Relaxed structures from a DFT study of an O vacancy near the interface of HfO2/SiO2 on Si(110)

They can include metastable forms and reference structures, such as a clean host or a free molecule. Learned potentials proposed many of the starting structures, and made any amorphous part.

A periodic cell (H4Hf34O129Si122, charge +2), relaxed in HSE06:
289
Lattice="10.8885 0 0 0 11.549 0 -0.6497 0.8591 35.8661" pbc="T T T"
Si 2.377 5.842 0.187
Si 6.743 3.936 0.34
Si 7.995 5.977 0.276
Si 1.151 7.889 0.332
Si 6.686 7.95 0.26
Si 2.526 9.836 0.263
Si 7.88 10.011 0.325
Si 6.48 0.352 0.516
Si 8.085 2.022 0.509
Si 2.565 2.114 0.459
Si 1.091 3.922 0.532
Si 1.216 0.2 0.562
Si 3.905 5.94 2.083
Si 5.282 7.882 2.183
Si 3.869 9.774 2.228
Si 5.327 4.042 2.259
Si 9.312 5.954 2.268
Si 10.689 7.895 2.285
Si 9.302 9.832 2.258
Si 10.742 0.146 2.447
Si 5.157 0.182 2.392
Si 9.415 2.074 2.411
Si 3.907 2.154 2.368
Si 10.67 4.032 2.434
Si 2.562 5.962 4.104
Si 6.612 0.161 4.234
Si 7.955 2.094 4.243
Si 6.632 4.046 4.211
Si 7.978 5.969 4.199
Si 1.161 7.866 4.204
Si 6.592 7.867 4.158
Si 2.539 9.768 4.194
Si 7.963 9.784 4.197
Si 1.222 0.159 4.3
Si 2.513 2.132 4.257
Si 1.18 4.064 4.294
Si 5.246 0.172 6.136
Si 10.688 0.166 6.149
Si 3.903 2.11 6.146
Si 5.253 4.037 6.115
Si 3.884 5.953 6.08
Si 9.329 5.962 6.126
Si 5.25 7.864 6.091
Si 10.707 7.867 6.142
Si 3.906 9.785 6.119
Si 9.329 9.784 6.127
Si 9.337 2.102 6.158
Si 10.687 4.041 6.2
Si 6.605 4.024 8.039
Si 2.54 5.937 8.044
Si 7.956 5.957 8.03
Si 6.579 7.862 8.024
Si 7.942 9.781 8.045
Si 1.194 11.714 8.018
Si 2.534 2.105 8.06
Si 7.964 2.101 8.078
Si 1.173 4.024 8.117
Si 1.193 7.876 8.054
Si 2.547 9.794 8.05
Si 6.599 11.724 8.052
Si 9.378 5.976 9.897
Si 5.201 7.857 9.94
Si 10.668 11.697 9.859
Si 3.855 2.107 10.008
Si 9.37 2.087 9.98
Si 5.268 4.001 9.976
Si 10.684 4.041 10.043
Si 3.876 5.903 10.003
Si -0.17 7.892 9.967
Si 3.87 9.798 10.014
Si 9.318 9.787 9.955
Si 5.221 11.724 9.957
Si 6.825 4.001 11.764
Si 8.034 5.992 11.777
Si 6.629 7.86 11.787
Si 1.089 11.694 11.75
Si 6.602 11.735 11.841
Si 8.049 2.018 11.924
Si 2.353 2.121 11.858
Si 1.215 7.842 11.879
Si 7.959 9.796 11.89
Si 2.509 5.912 11.957
Si 2.49 9.813 11.956
Si 1.018 4.029 12.077
Si 5.35 4.071 13.484
Si 5.122 0.367 13.632
Si 3.832 2.296 13.604
Si 5.315 7.981 13.702
Si -0.203 11.629 13.675
Si 4.033 5.968 13.759
Si 9.256 5.98 13.763
Si -0.114 7.788 13.78
Si 9.388 9.629 13.776
Si 4.007 9.884 13.778
Si 9.178 1.846 14.023
Si 10.376 3.946 14.014
O 1.113 11.705 14.72
H 5.856 0.565 14.888
H 8.311 6.129 14.91
O 6.247 8.283 15.032
O 3.3 2.748 15.144
O 5.642 3.958 15.16
O 0.694 7.95 15.244
O 8.698 9.221 15.239
O 8.205 1.448 15.341
O 3.474 5.444 15.262
O 3.668 9.704 15.399
O 0.128 4.194 15.608
Si 4.12 4.023 15.792
Si 7.253 9.121 15.954
O 6.909 10.694 16.212
Si 1.129 11.55 16.302
Si 7.646 0.54 16.571
Si 0.736 8.68 16.672
O 0.235 10.241 16.672
O 0.5 1.341 16.945
Si 3.308 9.909 16.935
O 2.562 11.36 17.009
Si -0.283 4.607 17.054
O 2.24 8.724 17.285
O 4.128 3.956 17.394
O 9.064 5.048 17.425
O 7.213 8.345 17.375
O 6.53 1.363 17.468
O 8.863 11.814 17.608
O -0.246 7.943 17.709
O 0.824 5.278 17.968
O 10.218 3.173 18.134
O 4.465 9.946 18.066
Si 0.541 1.99 18.383
Si 8.839 4.023 18.662
O 1.935 2.533 18.918
O 7.366 3.369 18.873
Si 6.584 1.839 18.992
Hf 3.715 3.813 19.282
Si 10.326 7.919 19.286
Hf 7.087 8.196 19.284
Hf 9.316 11.163 19.399
O 8.846 7.347 19.458
O 0.032 1.071 19.619
Si 1.162 5.528 19.575
O 5.196 2.245 19.717
O 2.753 5.558 19.689
Si 4.399 9.737 19.689
O 7.784 9.941 19.697
O 4.972 8.173 19.861
O 7.534 0.975 19.981
O 0.514 6.942 20.011
O 10.424 9.42 19.962
O 8.952 4.611 20.143
O 2.919 9.986 20.251
O 5.091 4.95 20.352
O 0.527 4.341 20.478
O 5.468 10.577 20.547
Hf 7.001 4.646 20.876
O 6.788 6.686 20.932
Hf 1.65 1.548 21.091
O 3.076 2.982 21.056
Hf 4.552 6.781 21.428
O 9.235 11.353 21.418
Hf 7.117 11.11 21.656
O 3.175 0.588 21.897
Hf 4.585 2.147 22.038
Hf 10.171 4.677 22.04
O 3.114 8.035 22.029
O 0.767 11.266 22.041
O 6.395 3.169 22.07
Hf 10.089 9.499 22.216
Hf 2.543 10.079 22.217
O 9.674 7.517 22.266
O 7.808 9.284 22.313
O 8.127 5.144 22.528
O 5.612 12.068 22.681
O 1.008 2.249 22.784
O 3.499 5.631 22.761
Hf 7.808 7.246 22.796
O 9.513 3.012 22.953
O 0.658 5.554 22.982
O 1.015 8.874 23.013
O 5.682 7.465 23.05
Hf 10.129 0.911 23.212
O 8.08 1.004 23.31
Hf 1.841 7.045 23.457
O 3.793 2.941 23.721
Hf 7.558 2.938 23.791
O 3.866 10.032 23.797
O 9.682 10.542 23.86
O 6.011 4.664 24.443
Hf 4.039 4.898 24.542
O 6.392 10.089 24.642
Hf 5.03 11.658 24.63
O 8.31 6.842 24.749
Hf 4.96 8.495 24.657
Hf 1.939 2.307 24.758
O 3.397 7.133 24.8
O 6.166 1.824 24.852
O 0.23 1.151 24.962
O 3.196 0.812 25.253
O 2.132 4.283 25.268
O 0.733 6.783 25.339
Hf 8.314 10.375 25.551
O 7.981 3.529 25.67
Hf 7.165 5.453 26.032
O 5.866 7.075 26
O 9.847 9.188 26.034
Hf 9.86 7.292 26.112
O 8.907 12.029 26.304
O 4.568 9.248 26.596
O 3.901 5.435 26.659
O 5.297 11.793 26.673
Hf 6.469 2.351 26.799
Hf 1.762 5.667 26.837
O 1.615 2.043 26.869
Hf -0.073 12.077 27.015
O 4.444 2.562 27.238
O 7.417 9.786 27.21
O 8.623 6.113 27.291
Hf 3.27 0.804 27.442
O 6.245 4.297 27.414
O 1.741 10.853 27.362
Hf 4.453 7.357 27.484
O 0.159 4.651 27.565
O 2.452 7.563 27.581
O -0.087 7.371 27.965
Hf 5.729 10.217 27.993
Hf 1.097 9.049 28.264
O -0.442 1.775 28.413
O 6.889 1.594 28.523
Hf 4.413 4.203 28.452
O 2.468 4.533 28.473
O -0.508 10.491 28.457
Hf 1.031 3.039 28.724
Hf 9.77 5.649 29
O 4.901 6.083 29.041
O 5.297 8.524 28.961
O 4.297 11.443 29.033
O 2.627 1.815 29.261
O 8.254 4.593 29.718
O 8.047 11.262 29.721
Si 9.538 10.651 29.853
Si 7.33 1.138 30.003
O 1.741 8.952 30.048
O 0.194 4.346 30.129
O 4.682 3.303 30.32
O 9.317 9.165 30.338
Hf 4.1 1.154 30.633
O 8.35 2.184 30.647
O 9.7 6.734 30.628
Hf 5.349 7.229 30.677
O 6.025 0.909 30.908
O -0.438 11.514 30.851
O 7.218 7.623 30.981
Si 8.174 3.735 31.081
Si 8.785 7.923 31.204
O 3.97 8.399 31.384
Si 2.375 8.487 31.491
O 0.423 2.324 31.611
Si 0.055 3.905 31.713
Si 5.192 4.039 31.736
O 4.846 5.59 31.717
O 6.789 3.893 31.877
O 1.774 7.044 31.897
Si -0.215 0.908 32.133
O 9.392 4.095 32.102
O 3.304 11.761 32.136
O 1.956 9.528 32.631
O 1.112 4.666 32.651
O 4.416 3.075 32.803
O 8.969 8.324 32.751
O 9.286 1.099 32.925
O 0.88 11.817 33.103
Si 1.273 6.206 33.181
Si 2.276 11.02 33.151
O -0.209 6.612 33.636
Si 9.559 7.666 34.087
Si 4.34 3.034 34.447
Si 8.948 1.122 34.505
O 2.25 6.427 34.466
O 2.73 10.901 34.704
O 8.136 2.467 34.916
O 2.797 3.049 34.916
O 5.109 4.385 34.925
O 8.396 6.875 34.872
H 5.133 8.779 34.936
O 8.15 11.307 34.877
O 5.019 1.666 34.989
O 10.248 8.812 34.992
O -0.525 1.204 35.229
H -0.5 4.616 35.256

A periodic cell (H4Hf34O129Si122, charge +1, net moment 1 μB), relaxed in HSE06:
289
Lattice="10.8885 0 0 0 11.549 0 -0.6497 0.8591 35.8661" pbc="T T T"
Si 2.374 5.845 0.187
Si 7.994 5.989 0.295
Si 1.148 7.896 0.327
Si 6.69 7.966 0.28
Si 2.525 9.845 0.256
Si 7.884 10.028 0.347
Si 6.743 3.949 0.357
Si 6.482 0.37 0.53
Si 8.09 2.037 0.524
Si 2.569 2.126 0.479
Si 1.218 0.212 0.568
Si 1.09 3.93 0.553
Si 3.905 5.955 2.091
Si 5.283 7.898 2.2
Si 3.868 9.79 2.229
Si 5.33 4.057 2.277
Si 9.314 5.971 2.284
Si 10.694 7.91 2.29
Si 9.305 9.848 2.279
Si 5.16 0.197 2.406
Si 9.417 2.09 2.428
Si 3.91 2.169 2.388
Si 10.746 0.162 2.457
Si 10.673 4.048 2.457
Si 2.566 5.981 4.12
Si 6.616 0.179 4.25
Si 6.636 4.065 4.23
Si 7.982 5.988 4.217
Si 1.164 7.886 4.212
Si 6.594 7.886 4.178
Si 2.544 9.787 4.201
Si 7.968 9.802 4.221
Si 1.223 0.178 4.313
Si 7.96 2.112 4.263
Si 2.517 2.151 4.278
Si 1.184 4.083 4.317
Si 5.258 4.058 6.136
Si 3.889 5.975 6.101
Si 9.333 5.984 6.145
Si 5.256 7.886 6.115
Si 3.912 9.808 6.129
Si 5.253 0.195 6.154
Si 10.694 0.188 6.167
Si 3.908 2.132 6.166
Si 9.341 2.126 6.182
Si 10.696 4.064 6.227
Si 10.713 7.89 6.153
Si 9.332 9.806 6.154
Si 7.96 5.981 8.048
Si 1.2 11.74 8.036
Si 6.605 0.203 8.073
Si 2.545 2.129 8.084
Si 7.971 2.129 8.107
Si 1.183 4.049 8.147
Si 6.607 4.05 8.063
Si 2.551 5.964 8.071
Si 1.202 7.902 8.063
Si 6.583 7.887 8.054
Si 2.557 9.82 8.062
Si 7.947 9.807 8.077
Si 9.389 5.997 9.907
Si 10.673 11.728 9.876
Si 3.858 2.136 10.037
Si 9.379 2.122 10.011
Si 5.273 4.029 10.004
Si 3.882 5.935 10.039
Si -0.168 7.919 9.969
Si 5.217 7.887 9.981
Si 3.881 9.827 10.025
Si 9.325 9.817 9.989
Si 5.235 11.755 9.983
Si 10.7 4.071 10.077
Si 6.832 4.028 11.79
Si 8.058 6.008 11.793
Si 6.669 7.884 11.82
Si 1.086 11.728 11.77
Si 2.344 2.163 11.881
Si 1.204 7.873 11.882
Si 7.992 9.828 11.948
Si 6.633 11.771 11.859
Si 8.076 2.058 11.969
Si 2.51 5.946 11.994
Si 2.487 9.84 11.953
Si 1.006 4.07 12.134
Si 5.353 4.109 13.512
Si 5.125 0.413 13.62
Si 3.829 2.339 13.62
Si 5.361 8.008 13.735
Si 4.049 9.909 13.727
Si -0.189 11.687 13.711
Si 4.045 6.011 13.795
Si 9.248 6.005 13.794
Si -0.124 7.807 13.787
Si 9.404 9.676 13.872
Si 9.192 1.904 14.092
Si 10.402 4.004 14.134
O 1.177 11.81 14.685
H 5.844 0.598 14.883
H 8.257 6.204 14.89
O 6.252 8.334 15.089
O 3.306 2.786 15.16
O 5.642 3.987 15.182
O 0.783 7.881 15.195
O 3.493 5.482 15.292
O 8.677 9.286 15.323
O 3.717 9.695 15.341
O 8.197 1.483 15.374
O 0.172 4.275 15.661
Si 4.124 4.054 15.83
Si 7.219 9.211 16.03
O 6.848 10.786 16.219
Si 1.217 11.556 16.26
O 0.356 10.204 16.505
Si 7.624 0.61 16.627
Si 0.854 8.661 16.591
Si 3.38 9.908 16.877
O 2.66 11.36 16.944
O 0.545 1.24 17
Si -0.185 4.558 17.191
O 2.342 8.704 17.233
O 4.115 3.974 17.429
O 9.357 5.463 17.397
O 6.568 1.453 17.549
O 7.128 8.499 17.489
O 8.846 11.739 17.61
O -0.117 8.006 17.68
O 10.398 3.22 18.046
O 1.024 5.28 17.994
O 4.497 9.924 18.045
Si 0.548 2.044 18.367
Si 8.606 5.86 18.751
O 1.995 2.447 18.967
Si 6.566 1.894 19.106
O 8.917 7.432 19.215
Si 10.475 8.031 19.242
O 7.231 3.349 19.258
Hf 3.697 3.743 19.316
Hf 6.857 8.369 19.413
Hf 9.318 11.26 19.427
O 0.024 1.115 19.631
Si 1.218 5.533 19.598
Si 4.312 9.548 19.623
O 4.71 7.937 19.67
O 5.054 2.077 19.77
O 2.804 5.566 19.845
O 8.008 9.846 19.893
O 7.443 0.822 20.002
O 0.536 6.964 19.988
O -0.358 9.477 19.96
O 8.955 5.064 20.115
O 2.929 9.998 20.245
O 5.049 4.873 20.446
O 5.664 10.02 20.419
O 0.532 4.369 20.489
Hf 6.982 4.58 20.779
O 6.779 6.777 20.84
Hf 1.637 1.543 21.079
O 3.038 2.99 21.128
Hf 4.429 6.681 21.357
O 9.252 11.364 21.477
Hf 7.171 11.05 21.689
O 3.152 0.543 21.871
Hf 4.578 2.093 21.998
O 6.371 3.089 22.041
Hf 10.098 4.725 21.959
O 3.039 7.994 22.001
O 9.581 7.476 22.101
O 0.756 11.231 22.051
Hf 10.052 9.471 22.216
Hf 2.49 10.043 22.214
O 8.047 5.086 22.539
O 7.823 9.271 22.474
O 5.572 11.934 22.573
O 0.996 2.2 22.809
O 9.474 2.981 22.817
O 3.399 5.601 22.78
Hf 7.756 7.187 22.771
O 0.542 5.583 22.993
O 5.625 7.405 22.998
O 0.953 8.821 23.014
Hf 10.123 0.901 23.2
O 8.058 0.958 23.333
Hf 1.801 7.003 23.462
O 3.765 2.898 23.727
Hf 7.551 2.931 23.712
O 3.82 9.988 23.771
O 9.715 10.527 23.876
O 5.975 4.64 24.425
Hf 4.005 4.837 24.518
Hf 4.929 8.443 24.604
O 6.337 10.067 24.634
Hf 4.995 11.626 24.581
Hf 1.916 2.278 24.736
O 8.309 6.799 24.724
O 6.11 1.799 24.767
O 3.365 7.114 24.816
O 0.191 1.147 24.977
O 3.159 0.758 25.236
O 2.089 4.255 25.258
O 0.709 6.76 25.361
Hf 8.289 10.354 25.494
O 7.949 3.486 25.622
Hf 7.145 5.412 25.992
O 5.854 7.045 25.967
O 9.806 9.158 26.022
Hf 9.825 7.266 26.107
O 8.868 11.989 26.304
O 3.881 5.39 26.639
O 4.531 9.208 26.564
O 5.283 11.771 26.629
Hf 6.439 2.308 26.727
Hf 1.745 5.627 26.821
O 1.597 2.012 26.865
Hf -0.107 12.046 26.998
O 4.414 2.525 27.204
O 7.394 9.746 27.162
O 8.595 6.073 27.28
O 1.711 10.816 27.345
Hf 3.243 0.767 27.404
O 6.223 4.252 27.37
Hf 4.43 7.317 27.439
O 0.139 4.629 27.567
O 2.426 7.518 27.588
Hf 5.705 10.172 27.929
O -0.135 7.362 27.976
Hf 1.078 9.016 28.252
O -0.464 1.745 28.404
Hf 4.404 4.162 28.421
O 6.869 1.611 28.482
O 2.457 4.489 28.461
O 10.364 10.456 28.455
Hf 1.014 3.005 28.707
O 5.283 8.485 28.923
Hf 9.75 5.634 28.985
O 4.894 6.045 29.003
O 4.281 11.403 28.993
O 2.604 1.773 29.247
O 8.229 4.584 29.713
O 8.031 11.26 29.667
Si 9.509 10.632 29.836
Si 7.311 1.133 29.951
O 1.711 8.934 30.048
O 0.176 4.322 30.12
O 4.653 3.266 30.311
O 9.26 9.158 30.345
Hf 4.083 1.11 30.586
O 8.328 2.166 30.626
O 9.68 6.719 30.625
Hf 5.33 7.202 30.631
O -0.479 11.494 30.85
O 6.01 0.889 30.863
O 7.191 7.591 30.99
Si 8.152 3.715 31.066
Si 8.758 7.9 31.201
O 3.952 8.368 31.355
Si 2.36 8.466 31.479
O 0.406 2.305 31.611
Si 0.034 3.886 31.701
Si 5.169 4.017 31.716
O 4.823 5.567 31.681
O 6.765 3.868 31.863
O 1.754 7.028 31.9
Si -0.238 0.89 32.125
O 9.37 4.07 32.092
O 3.289 11.748 32.117
O 1.965 9.505 32.632
O 1.083 4.65 32.651
O 4.404 3.09 32.82
O 8.952 8.303 32.75
O 9.274 1.098 32.934
Si 2.265 11.008 33.134
O 0.858 11.785 33.088
Si 1.255 6.188 33.18
O -0.221 6.599 33.651
Si 9.55 7.661 34.087
Si 8.953 1.136 34.514
Si 4.34 3.052 34.457
O 2.236 6.41 34.467
O 2.719 10.907 34.692
O 8.142 2.479 34.933
O 2.799 3.066 34.938
O 5.108 4.401 34.945
O 8.391 6.88 34.891
O 8.162 11.321 34.906
O 5.02 1.685 35.005
H 5.137 8.797 34.956
O 10.244 8.811 34.986
O -0.512 1.228 35.228
H -0.505 4.618 35.281

A periodic cell (H4Hf34O129Si122), relaxed in HSE06:
289
Lattice="10.8885 0 0 0 11.549 0 -0.6497 0.8591 35.8661" pbc="T T T"
Si 2.39 5.856 0.188
Si 8.014 5.999 0.298
Si 1.166 7.91 0.33
Si 6.706 7.974 0.274
Si 2.542 9.86 0.253
Si 7.894 10.04 0.345
Si 6.758 3.962 0.367
Si 6.492 0.383 0.531
Si 8.101 2.048 0.529
Si 2.584 2.138 0.476
Si 1.232 0.224 0.569
Si 1.103 3.941 0.552
Si 3.917 5.963 2.093
Si 5.297 7.906 2.192
Si 3.88 9.798 2.229
Si 5.343 4.067 2.284
Si 9.331 5.98 2.287
Si 10.712 7.919 2.292
Si 9.32 9.856 2.274
Si 5.172 0.205 2.406
Si 9.432 2.097 2.43
Si 3.923 2.178 2.386
Si 10.762 0.169 2.458
Si 10.687 4.056 2.457
Si 2.58 5.986 4.12
Si 6.63 0.184 4.246
Si 6.651 4.071 4.233
Si 7.997 5.995 4.216
Si 1.179 7.892 4.214
Si 6.608 7.892 4.168
Si 2.559 9.793 4.201
Si 7.983 9.807 4.214
Si 1.238 0.184 4.313
Si 7.974 2.118 4.263
Si 2.531 2.157 4.274
Si 1.197 4.088 4.316
Si 5.267 0.198 6.149
Si 5.273 4.062 6.136
Si 3.902 5.978 6.097
Si 9.348 5.987 6.143
Si 5.269 7.889 6.101
Si 3.925 9.811 6.128
Si 9.347 9.809 6.146
Si 10.708 0.192 6.163
Si 3.922 2.135 6.16
Si 9.355 2.128 6.181
Si 10.71 4.067 6.226
Si 10.728 7.893 6.152
Si 1.214 0.193 8.03
Si 7.975 5.982 8.044
Si 6.597 7.888 8.033
Si 6.618 0.203 8.067
Si 2.559 2.131 8.075
Si 7.986 2.13 8.106
Si 1.196 4.049 8.145
Si 6.623 4.051 8.061
Si 2.564 5.962 8.066
Si 1.216 7.901 8.062
Si 2.57 9.821 8.062
Si 7.96 9.808 8.063
Si 9.402 5.994 9.903
Si 10.684 11.729 9.867
Si 3.874 2.137 10.025
Si 9.39 2.121 10.012
Si 5.291 4.026 10.001
Si 3.898 5.929 10.031
Si -0.153 7.916 9.966
Si 5.227 7.884 9.95
Si 3.893 9.826 10.025
Si 9.339 9.815 9.971
Si 5.249 11.753 9.976
Si -0.175 4.069 10.077
Si 6.843 4.02 11.792
Si 8.07 5.998 11.787
Si 6.685 7.877 11.773
Si 1.104 11.734 11.753
Si 6.65 11.767 11.848
Si 2.353 2.169 11.859
Si 1.224 7.864 11.874
Si 8.012 9.822 11.925
Si 8.091 2.053 11.974
Si 2.523 5.935 11.984
Si 2.496 9.841 11.954
Si 1.006 4.067 12.141
Si 5.361 4.099 13.515
Si 5.137 0.418 13.602
Si 3.832 2.336 13.6
Si 5.362 8.003 13.668
Si 4.068 9.912 13.723
Si -0.156 11.706 13.698
Si 4.055 6.001 13.786
Si 9.253 5.999 13.792
Si -0.103 7.784 13.777
Si 9.459 9.683 13.826
Si 9.199 1.892 14.106
Si 10.401 3.996 14.164
O 1.205 11.846 14.669
H 5.859 0.629 14.858
H 8.261 6.218 14.882
O 6.317 8.335 14.962
O 3.293 2.782 15.127
O 5.631 3.966 15.182
O 0.791 7.821 15.186
O 3.501 5.475 15.279
O 8.722 9.317 15.263
O 3.801 9.694 15.344
O 8.219 1.453 15.385
O 0.16 4.252 15.681
Si 4.109 4.037 15.832
Si 7.255 9.203 15.938
O 6.846 10.763 16.152
Si 1.231 11.54 16.243
O 0.394 10.166 16.405
Si 7.616 0.571 16.629
Si 0.88 8.63 16.572
Si 3.411 9.896 16.875
O 2.677 11.342 16.92
O 0.514 1.177 17.006
Si -0.22 4.535 17.222
O 2.379 8.677 17.18
O 7.178 8.428 17.342
O 4.069 3.933 17.422
O 9.316 5.403 17.399
O 6.538 1.411 17.523
O 8.806 11.667 17.632
O -0.087 8.03 17.687
O 10.389 3.176 18.049
O 1 5.28 17.989
O 4.51 9.899 18.06
Si 0.484 1.964 18.39
Si 8.452 5.795 18.721
O 1.941 2.348 18.997
Si 6.525 1.82 19.097
O 8.99 7.357 19.237
Hf 6.926 7.977 19.208
Si 10.487 8.006 19.25
O 7.274 3.215 19.302
Hf 3.662 3.718 19.333
Hf 9.17 11.166 19.483
O -0.077 1.035 19.633
Si 1.235 5.552 19.585
Si 4.255 9.483 19.625
O 4.812 7.912 19.658
O 5.02 2.051 19.751
O 2.827 5.559 19.804
O 7.758 9.671 19.835
O 7.311 0.663 19.967
O 0.619 7.007 19.993
O 10.41 9.459 19.974
O 8.961 5.02 20.115
O 2.775 9.804 20.129
O 0.564 4.383 20.469
O 5.046 4.798 20.457
O 5.288 10.152 20.667
Hf 7.015 4.53 20.764
O 6.723 6.696 20.963
Hf 1.622 1.475 21.064
O 3.015 2.954 21.125
Hf 4.497 6.643 21.391
O 9.057 11.303 21.524
Hf 6.939 10.792 21.574
O 3.183 12.033 21.784
Hf 10.094 4.684 21.915
Hf 4.595 2.09 21.973
O 3.102 7.966 22.011
O 0.737 11.205 21.983
O 6.396 3.048 22.071
O 9.567 7.446 22.125
Hf 2.5 9.998 22.131
Hf 10.008 9.438 22.222
O 7.793 9.207 22.529
O 8.072 5.029 22.564
O 5.669 11.997 22.623
O 9.453 2.888 22.681
O 1.023 2.158 22.819
O 3.421 5.576 22.775
Hf 7.747 7.126 22.802
O 0.964 8.789 22.937
O 0.54 5.553 22.976
O 5.622 7.397 23.066
Hf 10.147 0.883 23.229
Hf 1.794 6.981 23.435
O 3.765 2.886 23.713
O 3.806 10.015 23.744
Hf 7.592 2.909 23.759
O 8.249 0.987 23.886
O 9.784 10.488 23.88
O 5.98 4.678 24.456
Hf 4.016 4.835 24.518
Hf 4.896 8.481 24.602
O 6.305 10.113 24.626
Hf 4.986 11.666 24.576
Hf 1.921 2.289 24.732
O 6.066 1.864 24.804
O 8.326 6.754 24.752
O 3.348 7.109 24.814
O 0.209 1.141 25.003
O 3.146 0.771 25.252
O 2.095 4.271 25.26
O 0.694 6.8 25.354
Hf 8.293 10.53 25.422
O 7.959 3.523 25.653
Hf 7.151 5.449 26.009
O 5.864 7.083 25.988
O 9.724 9.213 26.006
Hf 9.808 7.334 26.112
O 8.907 12.02 26.476
O 3.895 5.411 26.644
O 4.513 9.228 26.575
O 5.263 11.803 26.635
Hf 6.448 2.348 26.745
Hf 1.756 5.67 26.795
O 1.61 2.048 26.88
Hf -0.084 12.069 27.048
O 7.373 9.843 27.084
O 4.417 2.562 27.207
O 8.594 6.133 27.316
Hf 3.259 0.799 27.408
O 6.234 4.28 27.405
Hf 4.452 7.337 27.446
O 1.744 10.835 27.374
O 0.151 4.672 27.57
O 2.443 7.542 27.592
Hf 5.716 10.201 27.905
O -0.124 7.416 27.979
Hf 1.12 9.04 28.267
Hf 4.405 4.19 28.423
O 6.845 1.631 28.51
O -0.412 1.761 28.477
O 2.465 4.555 28.467
O -0.483 10.461 28.492
Hf 1.045 3.05 28.699
O 5.326 8.506 28.927
Hf 9.773 5.677 28.976
O 4.901 6.069 29.021
O 4.296 11.435 29.008
O 2.638 1.831 29.261
O 8.259 4.625 29.726
O 8.064 11.3 29.68
Si 9.532 10.656 29.854
Si 7.323 1.159 29.966
O 0.198 4.344 30.133
O 1.749 8.954 30.069
O 4.681 3.296 30.322
O 9.252 9.193 30.376
Hf 4.109 1.138 30.585
O 8.339 2.2 30.636
O 9.724 6.751 30.637
Hf 5.356 7.231 30.628
O 6.034 0.91 30.897
O -0.449 11.504 30.878
O 7.219 7.585 31.012
Si 8.174 3.75 31.071
Si 8.781 7.914 31.21
O 3.99 8.397 31.384
Si 2.398 8.492 31.494
O 0.428 2.328 31.653
Si 0.053 3.909 31.706
Si 5.194 4.052 31.717
O 4.84 5.6 31.697
O 6.79 3.908 31.877
O 1.791 7.053 31.92
Si -0.215 0.91 32.141
O 9.391 4.096 32.107
O 3.301 11.785 32.128
O 1.103 4.672 32.663
O 1.993 9.528 32.652
O 4.43 3.123 32.828
O 8.97 8.311 32.767
O 9.288 1.113 32.942
Si 2.286 11.035 33.139
O 0.872 11.802 33.12
Si 1.286 6.205 33.186
O -0.183 6.624 33.679
Si 9.572 7.673 34.097
Si 8.96 1.152 34.515
Si 4.356 3.073 34.456
O 2.267 6.417 34.48
O 2.746 10.931 34.703
O 8.146 2.493 34.937
O 2.815 3.079 34.94
O 8.419 6.882 34.904
H 5.157 8.801 34.948
O 8.169 11.335 34.906
O 5.035 1.705 35.01
O 5.117 4.419 34.964
O 10.25 8.829 35.005
O -0.515 1.247 35.248
H -0.493 4.627 35.283
